Relaxed structures from a DFT study of a free-standing (-111) film of 6 cation layers cut from monoclinic (P21/c) HfO2; bare, doped with 2 Sm for Hf and 1 O vacancy per 44 Å² cell

They can include metastable forms, forms that only their symmetry keeps from distorting, and reference structures, such as a clean host or a free molecule. Many lattices were held, and may come from another functional. Learned potentials proposed many of the starting structures, and made any amorphous part.

A film (22 Hf, 47 O and 2 Sm atoms), relaxed in r2SCAN+rVV10:
71
Lattice="6.6928 0 0 3.2212 6.5086 0 0 0 32" pbc="T T F"
O 8.478 4.334 7
O 5.521 3.487 7.44
O 0.296 0.145 7.551
O 3.378 2.322 7.919
Hf 3.54 4.431 7.89
Hf 5.364 1.544 8.159
O 7.219 6.466 8.163
Hf 2.075 0.834 8.448
Hf 7.126 4.413 8.43
O 7.314 2.276 8.94
O 5.133 5.362 9.151
O 2.354 4.527 9.493
O 5.119 1.834 10.119
O 2.358 1.112 10.498
O 6.866 4.198 10.729
Hf 7.072 2.034 11.04
O 3.414 6.5 11.176
Hf 5.355 5.571 11.275
Hf 8.809 4.94 11.475
O 4.058 4.034 11.609
Hf 3.848 2.015 11.746
O 7.311 6.352 12.039
O 1.89 2.912 12.251
O 5.774 2.139 12.612
O 5.146 6.013 13.289
O 9.047 5.206 13.659
O 3.617 1.791 13.876
Hf 7.071 6.112 14.181
O 6.877 4.085 14.301
Hf 2.12 3.205 14.44
Hf 5.587 2.527 14.612
O 0.829 1.645 14.739
Hf 3.857 6.127 14.868
O 4.095 3.941 15.174
O 5.354 0.525 15.391
O 5.789 6.228 15.775
O 1.92 3.616 16.423
O 5.831 2.81 16.797
O 3.619 5.902 17.014
Hf 3.869 3.721 17.306
O 3.663 1.692 17.456
Hf 5.598 0.801 17.583
Hf 2.367 0.135 17.77
O 7.526 5.755 17.897
Hf 7.319 3.727 18.01
O 0.871 1.543 18.328
O 5.353 4.639 18.543
O 2.571 3.832 18.873
O 5.406 1.187 19.583
O 2.602 0.421 19.979
O 7.089 3.501 20.15
Hf 7.306 1.32 20.493
O 3.688 5.797 20.651
Hf 2.383 4.227 20.843
Hf 5.603 4.917 20.762
O 4.301 3.345 20.985
Hf 4.123 1.339 21.174
O 7.599 5.66 21.387
O 2.096 2.253 21.714
O 6.059 1.46 22.102
O 5.523 5.107 22.83
O 2.572 4.477 22.965
O 3.75 1.02 23.239
Hf 7.496 5.424 23.478
Hf 2.317 2.457 23.854
Sm 5.711 1.911 24.313
O 7.276 3.615 24.364
Sm 3.993 5.351 24.493
O 1.235 1.044 24.7
O 8.644 6.239 24.907
O 3.831 3.118 25

A bulk crystal (Sm2O3), relaxed in r2SCAN+rVV10 with the lattice free:
{"group": "Ia-3", "cell": {"a": 10.918}, "sites": [["O", "48e", 0.109, 0.1503, 0.6212], ["Sm", "8b", 0.25, 0.25, 0.25], ["Sm", "24d", 0, 0.25, 0.4689]]}

A film (22 Hf, 47 O and 2 Sm atoms), relaxed in r2SCAN+rVV10:
71
Lattice="6.6928 0 0 3.2212 6.5086 0 0 0 32" pbc="T T F"
O 8.471 4.34 7.003
O 5.51 3.501 7.445
O 0.286 0.168 7.557
Hf 3.529 4.454 7.897
O 3.369 2.354 7.97
O 7.198 6.487 8.131
Hf 5.354 1.561 8.166
Hf 7.114 4.436 8.431
Hf 2.064 0.852 8.458
O 7.305 2.296 8.955
O 5.123 5.381 9.156
O 2.331 4.594 9.489
O 5.117 1.808 10.132
O 2.349 1.113 10.512
O 6.858 4.212 10.734
Hf 7.059 2.045 11.054
O 0.191 0.01 11.238
Hf 5.348 5.577 11.289
Hf 8.801 4.949 11.479
O 4.034 4.037 11.56
Hf 3.845 2.026 11.754
O 7.306 6.357 12.065
O 1.881 2.923 12.256
O 5.754 2.216 12.615
O 5.156 5.91 13.316
O 9.034 5.181 13.679
O 3.619 1.775 13.878
Hf 7.065 6.096 14.202
Hf 2.117 3.175 14.441
O 6.885 4.084 14.46
O 0.794 1.605 14.621
Hf 5.583 2.497 14.645
Hf 3.85 6.107 14.883
O 4.089 3.916 15.21
O 5.343 0.496 15.447
O 5.77 6.376 15.769
O 1.961 3.319 16.449
O 5.8 2.697 16.832
O 3.624 5.842 17.01
Hf 3.847 3.634 17.351
Hf 5.624 0.683 17.681
Hf 2.346 0.099 17.783
O 7.473 5.664 17.776
O 3.763 1.632 17.894
Hf 7.341 3.635 18.011
O 0.809 1.503 18.396
O 5.332 4.607 18.532
O 2.536 3.885 18.832
O 5.717 0.332 19.834
O 2.374 0.262 19.926
O 7.007 3.403 20.11
Hf 0.682 1.328 20.674
Hf 5.585 4.826 20.668
O 4.261 3.486 21.001
Sm 2.289 4.582 20.963
Sm 4.046 1.292 21.222
O 2.056 2.318 21.852
O 4.195 5.996 21.914
O 6.998 5.447 21.973
O 6.071 1.74 22.22
O 2.406 4.581 23.254
O 3.852 1.111 23.519
Hf 2.378 2.604 23.849
Hf 7.353 5.543 24.04
Hf 3.982 5.662 24.059
Hf 5.779 1.99 24.171
O 1.053 1.147 24.297
O 7.188 3.494 24.418
O 4.212 3.395 24.547
O 5.689 5.606 24.997
O 8.923 6.498 24.953

A film (22 Hf, 47 O and 2 Sm atoms), relaxed in r2SCAN+rVV10:
71
Lattice="6.6928 0 0 3.2212 6.5086 0 0 0 32" pbc="T T F"
O 8.479 4.366 6.985
O 5.519 3.528 7.427
O 0.295 0.194 7.539
O 3.378 2.378 7.948
Hf 3.538 4.479 7.879
O 3.987 0.004 8.117
Hf 5.363 1.587 8.148
Hf 2.073 0.877 8.44
Hf 7.124 4.461 8.413
O 7.314 2.322 8.936
O 5.132 5.407 9.138
O 2.341 4.615 9.472
O 5.125 1.839 10.113
O 2.358 1.142 10.493
O 6.866 4.24 10.715
Hf 7.068 2.073 11.033
O 0.198 0.037 11.214
Hf 5.356 5.606 11.271
O 4.043 4.066 11.55
Hf 8.809 4.978 11.461
Hf 3.853 2.054 11.734
O 7.314 6.386 12.045
O 1.889 2.953 12.237
O 5.765 2.24 12.597
O 5.161 5.952 13.294
O 9.041 5.217 13.659
O 3.626 1.805 13.857
Hf 7.07 6.13 14.184
Hf 2.128 3.209 14.417
O 6.895 4.116 14.427
O 7.501 1.644 14.614
Hf 5.595 2.533 14.621
Hf 3.852 6.144 14.865
O 4.104 3.949 15.174
O 5.353 0.542 15.421
O 5.764 6.39 15.746
O 1.981 3.382 16.425
O 5.818 2.763 16.83
O 3.621 5.855 16.985
Hf 3.879 3.678 17.311
Hf 5.592 0.715 17.656
O 3.733 1.659 17.729
O 7.479 5.667 17.665
Hf 2.364 0.119 17.753
Hf 7.391 3.674 17.984
O 0.814 1.489 18.311
O 5.329 4.656 18.571
O 2.592 3.938 18.818
O 5.432 0.433 19.816
O 2.64 0.276 19.96
O 7.155 3.547 20.108
Sm 0.688 1.318 20.644
Hf 5.678 4.798 20.658
O 4.468 3.192 20.849
Sm 2.421 4.492 20.982
Hf 4.076 1.223 21.304
O 2.303 2.297 21.877
O 7.167 5.546 21.881
O 4.348 5.707 22.036
O 5.877 1.408 22.326
O 2.403 4.506 23.323
O 3.744 1.011 23.474
Hf 2.332 2.518 23.881
Hf 7.325 5.476 23.975
O 7.05 3.404 24.121
Hf 3.968 5.587 24.132
Hf 5.678 1.879 24.231
O 0.997 1.08 24.42
O 4.122 3.236 24.681
O 5.692 5.476 25.015
O 8.832 6.408 24.997

A film (22 Hf, 47 O and 2 Sm atoms), relaxed in r2SCAN+rVV10:
71
Lattice="6.6928 0 0 3.2212 6.5086 0 0 0 31.9" pbc="T T F"
O 8.505 4.351 6.992
O 5.54 3.525 7.436
O 0.318 0.199 7.545
Hf 3.559 4.485 7.892
O 3.402 2.393 8.008
O 3.994 0.008 8.072
Hf 5.383 1.586 8.157
Hf 2.094 0.877 8.448
Hf 7.145 4.468 8.415
O 7.336 2.324 8.951
O 5.155 5.41 9.147
O 2.348 4.671 9.473
O 5.154 1.789 10.126
O 2.38 1.123 10.505
O 6.89 4.236 10.72
Hf 7.09 2.064 11.046
O 0.23 0.035 11.285
Hf 5.38 5.592 11.283
O 4.055 4.05 11.502
Hf 8.831 4.966 11.474
Hf 3.873 2.046 11.742
O 7.337 6.372 12.076
O 1.912 2.943 12.245
O 5.776 2.291 12.592
O 5.201 5.846 13.324
O 9.064 5.166 13.679
O 3.654 1.785 13.859
Hf 7.097 6.095 14.208
O 0.811 1.6 14.534
Hf 2.149 3.167 14.452
Hf 5.613 2.501 14.625
O 6.928 4.094 14.552
Hf 3.889 6.111 14.87
O 4.122 3.912 15.23
O 5.388 0.504 15.411
O 5.786 6.486 15.754
O 2.02 3.182 16.465
O 5.79 2.626 16.824
O 3.67 5.809 16.99
Hf 3.895 3.614 17.369
Hf 5.675 0.648 17.639
O 7.508 5.646 17.561
Hf 2.386 0.046 17.785
Hf 7.355 3.638 17.986
O 3.831 1.627 18.205
O 0.851 1.476 18.379
O 5.423 4.593 18.438
O 2.515 3.986 18.761
O 5.6 0.254 19.732
O 2.549 0.093 19.971
O 7.127 3.542 20.176
O 4.391 3.327 20.449
Hf 4.086 1.35 20.629
Sm 0.671 1.324 20.798
Sm 2.408 4.469 20.904
Hf 5.701 4.758 20.932
O 4.062 5.775 21.754
O 2.587 2.145 21.868
O 7.303 5.739 21.952
O 5.395 1.612 22.115
O 5.567 4.185 23.107
O 0.801 1.215 23.361
O 2.56 4.304 23.363
Hf 4.03 5.758 23.756
Hf 2.373 2.352 23.919
Hf 7.36 5.272 23.937
Hf 5.767 2.202 23.97
O 5.66 0.026 24.55
O 5.821 6.434 24.554
O 7.386 3.326 24.782
O 4.06 2.441 24.908

A film (22 Hf, 47 O and 2 Sm atoms), relaxed in r2SCAN+rVV10:
71
Lattice="6.6928 0 0 3.2212 6.5086 0 0 0 32.4" pbc="T T F"
O 8.523 4.231 7.019
O 5.531 3.446 7.454
O 0.336 0.109 7.558
Hf 3.562 4.415 7.929
O 7.184 6.439 7.973
Hf 5.382 1.495 8.153
O 3.416 2.335 8.153
Hf 7.142 4.398 8.426
Hf 2.104 0.784 8.481
O 7.334 2.244 8.948
O 5.169 5.333 9.205
O 9.016 4.718 9.477
O 5.183 1.555 10.13
O 2.373 1.025 10.548
O 6.891 4.139 10.718
Hf 7.089 1.965 11.037
Hf 5.371 5.461 11.371
O 3.509 6.446 11.428
O 4.014 3.921 11.454
Hf 8.814 4.915 11.49
Hf 3.911 1.913 11.749
O 7.262 6.251 12.147
O 1.881 2.897 12.28
O 5.789 2.207 12.53
O 5.251 5.351 13.522
O 9.048 5.132 13.636
O 3.586 1.649 13.848
Hf 2.154 3.082 14.332
Hf 7.12 6.021 14.362
O 0.925 1.523 14.703
Sm 5.563 2.67 14.725
Hf 3.822 6.04 15.002
O 7.339 4.121 15.245
O 5.366 0.426 15.517
O 3.626 3.881 15.539
O 5.724 6.159 15.896
O 5.661 2.753 17.014
O 3.57 5.887 17.145
O 3.41 1.83 17.465
Hf 3.964 3.794 17.631
Hf 5.571 0.832 17.735
Hf 2.326 0.211 17.913
Sm 7.339 3.78 18.057
O 7.468 5.955 18.086
O 0.796 1.471 18.496
O 5.337 4.741 18.758
O 2.656 3.884 19.091
O 5.34 1.354 19.721
O 2.572 0.512 20.109
O 7.096 3.568 20.393
Hf 7.293 1.402 20.629
O 3.617 5.891 20.76
Hf 5.587 4.988 20.92
Hf 2.331 4.35 21.12
O 4.284 3.437 21.25
Hf 4.077 1.388 21.328
O 7.517 5.747 21.647
O 2.115 2.287 21.881
O 6.032 1.551 22.253
O 5.329 5.437 22.887
O 2.547 4.567 23.224
O 3.843 1.146 23.446
Hf 2.387 2.581 23.927
Hf 7.251 5.523 23.949
Hf 5.788 1.876 24.211
O 7.147 3.464 24.175
O 1.082 1.108 24.481
Hf 4.145 5.501 24.49
O 4.166 3.282 24.818
O 8.858 6.439 24.939
O 5.899 5.589 25.381

A film (22 Hf, 47 O and 2 Sm atoms), relaxed in r2SCAN+rVV10:
71
Lattice="6.6928 0 0 3.2212 6.5086 0 0 0 32.3" pbc="T T F"
O 8.594 4.213 7.02
O 5.582 3.453 7.424
O 0.397 0.123 7.521
Hf 3.622 4.428 7.942
O 7.223 6.463 7.882
Hf 5.451 1.501 8.123
O 3.486 2.372 8.254
Hf 2.16 0.798 8.437
Hf 7.195 4.413 8.403
O 7.398 2.264 8.927
O 5.237 5.344 9.167
O 9.047 4.849 9.469
O 5.283 1.495 10.092
O 2.371 0.977 10.5
O 6.956 4.121 10.697
Hf 7.155 1.947 11.047
O 4.057 3.957 11.331
Hf 5.462 5.456 11.34
Hf 8.843 4.882 11.488
Hf 3.939 1.956 11.637
O 3.604 6.428 11.76
O 7.352 6.354 12.025
O 1.98 2.873 12.206
O 5.798 2.225 12.461
O 5.603 5.08 13.412
O 8.642 4.936 13.741
O 3.662 1.74 13.761
Hf 7.139 6.279 14.256
Hf 2.298 3.09 14.519
O 0.965 1.717 14.641
Sm 5.689 2.78 14.626
Sm 3.844 6.062 14.768
O 3.942 3.861 15.403
O 5.329 0.586 15.462
O 5.913 6.109 15.818
O 8.373 3.681 16.395
O 5.74 2.85 17.008
O 3.599 5.925 17.132
O 3.554 1.716 17.456
Hf 3.789 3.759 17.478
Hf 5.549 0.828 17.636
Hf 2.312 0.156 17.833
O 7.473 5.802 18.036
Hf 7.249 3.771 18.112
O 0.817 1.577 18.397
O 5.29 4.677 18.65
O 2.479 3.82 18.995
O 5.33 1.259 19.646
O 2.526 0.46 20.009
O 7.016 3.53 20.264
Hf 7.256 1.356 20.518
O 3.567 5.843 20.651
Hf 5.518 4.946 20.813
Hf 2.273 4.312 21.017
O 4.219 3.388 21.116
Hf 4.04 1.342 21.224
O 7.457 5.691 21.552
O 2.058 2.253 21.775
O 5.987 1.523 22.152
O 5.268 5.386 22.786
O 2.497 4.523 23.124
O 3.792 1.102 23.335
Hf 2.335 2.537 23.823
Hf 7.196 5.477 23.847
Hf 5.737 1.833 24.11
O 7.097 3.42 24.079
O 1.03 1.063 24.38
Hf 4.089 5.456 24.392
O 4.113 3.234 24.717
O 8.802 6.396 24.836
O 5.846 5.546 25.28

A film (22 Hf, 47 O and 2 Sm atoms), relaxed in r2SCAN+rVV10:
71
Lattice="6.6928 0 0 3.2212 6.5086 0 0 0 32.6" pbc="T T F"
O 8.56 4.359 7.01
O 5.576 3.561 7.448
O 0.374 0.225 7.558
Hf 3.604 4.527 7.915
O 4.017 0.044 8.009
O 3.455 2.442 8.107
Hf 5.426 1.614 8.152
Hf 7.185 4.509 8.424
Hf 2.146 0.902 8.481
O 7.375 2.359 8.947
O 5.209 5.445 9.195
O 2.375 4.786 9.475
O 5.217 1.719 10.131
O 2.421 1.152 10.542
O 6.93 4.256 10.719
Hf 7.125 2.089 11.037
O 0.313 0.058 11.355
Hf 5.413 5.593 11.353
O 4.072 4.049 11.494
Hf 8.863 5.037 11.481
Hf 3.966 2.034 11.758
O 7.311 6.364 12.121
O 1.939 3.006 12.253
O 5.846 2.308 12.571
O 5.25 5.614 13.491
O 9.096 5.284 13.626
O 3.619 1.732 13.846
Hf 2.162 3.182 14.283
Hf 7.139 6.115 14.329
O 0.986 1.598 14.769
Sm 5.594 2.674 14.805
O 7.262 4.189 14.997
Hf 3.869 6.117 15.013
O 3.653 3.937 15.465
O 5.381 0.462 15.598
O 5.764 6.187 15.943
O 5.884 2.773 17.204
O 3.653 6.029 17.209
O 3.621 1.551 17.634
Sm 3.799 3.751 17.723
Hf 5.563 0.753 17.798
Hf 2.36 0.089 17.957
O 7.543 5.576 17.988
Hf 7.105 3.679 18.58
O 0.852 1.521 18.676
O 5.366 4.72 18.993
O 2.308 3.761 19.33
O 5.325 1.111 19.86
O 2.53 0.389 20.303
O 6.9 3.409 20.622
Hf 7.261 1.236 20.776
O 3.545 5.748 20.968
Hf 5.479 4.9 21.149
Hf 2.24 4.21 21.33
O 4.191 3.299 21.357
Hf 4.044 1.257 21.474
O 7.434 5.593 21.843
O 2.034 2.171 22.061
O 5.974 1.418 22.414
O 5.239 5.304 23.111
O 2.485 4.434 23.439
O 3.776 1.01 23.598
Hf 2.319 2.437 24.107
Hf 7.174 5.391 24.151
O 7.074 3.331 24.346
Hf 5.719 1.742 24.374
O 1.011 0.973 24.677
Hf 4.063 5.366 24.713
O 4.101 3.132 25.004
O 8.778 6.315 25.132
O 5.83 5.454 25.59
